Relaxed surfaces of RuBi2 (Pnnm)

Miller indices refer to the conventional cell with roughly a = 6.2 Å, b = 7.0 Å, c = 3.3 Å. A slab's termination, or an adsorbate's site, needn't be the most stable one. Unless it was free, the lattice is the bulk crystal's, which may come from another functional.

A (110) slab (12 Bi and 6 Ru atoms), relaxed in r2SCAN+rVV10:
18
Lattice="3.3131 0 0 0 9.2974 0 0 0 27.9394" pbc="T T F"
Bi 0 7.188 7.692
Bi 1.657 2.077 8.545
Ru 0 4.129 9.348
Ru 1.657 8.723 9.287
Bi 1.657 6.082 10.294
Bi 0 9.27 11.402
Bi 0 3.047 11.823
Bi 1.657 6.219 13.347
Ru 1.657 3.617 13.97
Ru 0 8.266 13.97
Bi 1.657 1.016 14.592
Bi 0 4.188 16.116
Bi 0 7.262 16.538
Bi 1.657 1.152 17.645
Ru 0 3.106 18.591
Ru 1.657 7.809 18.652
Bi 1.657 5.158 19.395
Bi 0 0.047 20.247

A (010) slab (8 Bi and 4 Ru atoms), relaxed in r2SCAN+rVV10:
12
Lattice="3.3131 0 0 0 6.1989 0 0 0 26.8665" pbc="T T F"
Bi 1.657 1.873 7.168
Ru 0 0.064 8.368
Bi 1.657 4.24 9.202
Bi 0 1.177 10.714
Ru 1.657 3.113 11.703
Bi 0 5.031 12.706
Bi 1.657 1.932 14.16
Ru 0 0.013 15.164
Bi 1.657 4.276 16.153
Bi 0 1.141 17.665
Ru 1.657 3.163 18.498
Bi 0 4.972 19.699

A (101) slab (20 Bi and 10 Ru atoms), relaxed in r2SCAN+rVV10:
30
Lattice="6.9293 0 0 0 7.0288 0 0 0 27.2373" pbc="T T F"
Bi 4.507 2.618 7.242
Bi 5.887 6.132 7.242
Ru 6.825 1.539 7.977
Ru 3.569 5.054 7.977
Bi 2.418 0.432 8.178
Bi 1.046 3.947 8.178
Bi 5.893 0.613 10.224
Bi 4.501 4.127 10.224
Ru 0.03 3.13 10.703
Ru 3.435 6.645 10.703
Bi 2.442 2.053 11.207
Bi 1.022 5.568 11.207
Bi 5.933 2.207 13.096
Bi 4.461 5.722 13.096
Ru 3.465 1.171 13.619
Ru 0 4.685 13.619
Bi 0.996 0.134 14.141
Bi 2.469 3.648 14.141
Bi 4.487 0.288 16.03
Bi 5.907 3.803 16.03
Ru 3.495 2.725 16.534
Ru 6.899 6.24 16.534
Bi 1.037 1.728 17.013
Bi 2.428 5.243 17.013
Bi 4.511 1.909 19.06
Bi 5.883 5.423 19.06
Ru 0.105 0.802 19.26
Ru 3.36 4.316 19.26
Bi 1.042 3.238 19.995
Bi 2.423 6.752 19.995

A (001) slab (40 Bi and 20 Ru atoms), relaxed in r2SCAN+rVV10:
60
Lattice="6.9293 0 0 0 12.3979 0 0 0 31.0256" pbc="T T F"
Bi 2.29 5.079 7.299
Bi 4.64 7.319 7.299
Ru 0 6.199 8.349
Bi 5.686 3.846 8.461
Bi 1.243 8.552 8.461
Bi 0.997 1.8 8.848
Bi 5.933 10.598 8.848
Ru 3.241 3.154 9.046
Ru 3.688 9.244 9.046
Bi 4.455 1.177 10.439
Bi 2.474 11.221 10.439
Ru 0 0 10.602
Bi 2.448 5.065 10.609
Ru 0 6.199 10.614
Bi 4.482 7.333 10.609
Bi 1.047 1.915 12.19
Ru 3.48 3.082 12.197
Bi 5.949 4.234 12.157
Bi 0.98 8.164 12.157
Ru 3.449 9.316 12.197
Bi 5.883 10.483 12.19
Bi 4.477 1.156 13.828
Bi 2.452 11.242 13.828
Ru 0 0 13.863
Bi 2.46 5.036 13.88
Ru 0 6.199 13.88
Bi 4.469 7.361 13.88
Bi 1.008 1.938 15.527
Ru 3.465 3.099 15.513
Bi 5.921 4.261 15.498
Bi 1.008 8.137 15.498
Ru 3.465 9.298 15.513
Bi 5.921 10.46 15.527
Ru 0 0 17.146
Bi 4.469 1.162 17.145
Bi 2.46 11.235 17.145
Bi 2.452 5.043 17.197
Ru 0 6.199 17.162
Bi 4.477 7.355 17.197
Ru 3.449 3.117 18.829
Bi 5.883 4.284 18.836
Bi 1.047 8.114 18.836
Ru 3.48 9.281 18.829
Bi 0.98 1.965 18.869
Bi 5.949 10.433 18.869
Ru 0 0 20.412
Bi 4.482 1.134 20.416
Ru 0 6.199 20.424
Bi 2.448 11.264 20.416
Bi 2.474 5.022 20.587
Bi 4.455 7.375 20.587
Ru 3.688 3.045 21.98
Ru 3.241 9.353 21.98
Bi 5.933 4.399 22.177
Bi 0.997 7.999 22.177
Bi 1.243 2.353 22.564
Bi 5.686 10.045 22.564
Ru 0 0 22.677
Bi 4.64 1.12 23.726
Bi 2.29 11.278 23.726

A (120) slab (40 Bi and 20 Ru atoms), relaxed in r2SCAN+rVV10:
60
Lattice="3.3131 0 0 0 28.4059 0 0 0 29.7217" pbc="T T F"
Bi 1.657 7.308 7.249
Bi 1.657 2.986 7.394
Ru 0 5.143 7.483
Bi 0 12.661 7.994
Bi 0 27.143 7.987
Ru 1.657 0.802 8.94
Ru 1.657 14.674 8.932
Bi 0 19.421 9.764
Bi 0 5.132 10.1
Bi 1.657 8.602 10.136
Bi 1.657 23.005 10.18
Ru 0 10.818 10.323
Ru 0 25.162 10.253
Bi 0 16.298 10.465
Bi 0 2.114 10.721
Bi 1.657 12.88 10.815
Bi 1.657 27.234 10.802
Ru 1.657 20.684 11.602
Ru 1.657 6.424 11.854
Bi 0 10.561 13.037
Bi 0 24.824 12.995
Bi 1.657 18.439 13.227
Ru 0 16.254 13.254
Ru 0 2.065 13.471
Bi 1.657 4.251 13.546
Bi 1.657 14.143 13.486
Bi 0 21.762 13.503
Bi 1.657 28.363 13.586
Bi 0 7.541 13.695
Ru 1.657 11.837 14.861
Ru 1.657 26.04 14.861
Bi 0 16.134 16.026
Bi 1.657 23.718 16.136
Bi 0 1.913 16.219
Bi 1.657 9.532 16.235
Bi 1.657 19.424 16.176
Ru 0 21.61 16.251
Bi 1.657 5.235 16.495
Ru 0 7.421 16.468
Bi 0 13.114 16.685
Bi 0 27.257 16.726
Ru 1.657 17.251 17.868
Ru 1.657 2.991 18.12
Bi 1.657 10.795 18.907
Bi 1.657 24.846 18.92
Bi 0 21.561 19.001
Bi 0 7.377 19.257
Ru 0 12.857 19.399
Bi 1.657 0.67 19.542
Ru 0 26.919 19.469
Bi 1.657 15.073 19.586
Bi 0 18.543 19.622
Bi 0 4.254 19.958
Ru 1.657 9.001 20.79
Ru 1.657 22.873 20.781
Bi 0 11.014 21.727
Bi 0 24.937 21.734
Ru 0 18.532 22.239
Bi 1.657 20.689 22.328
Bi 1.657 16.367 22.473
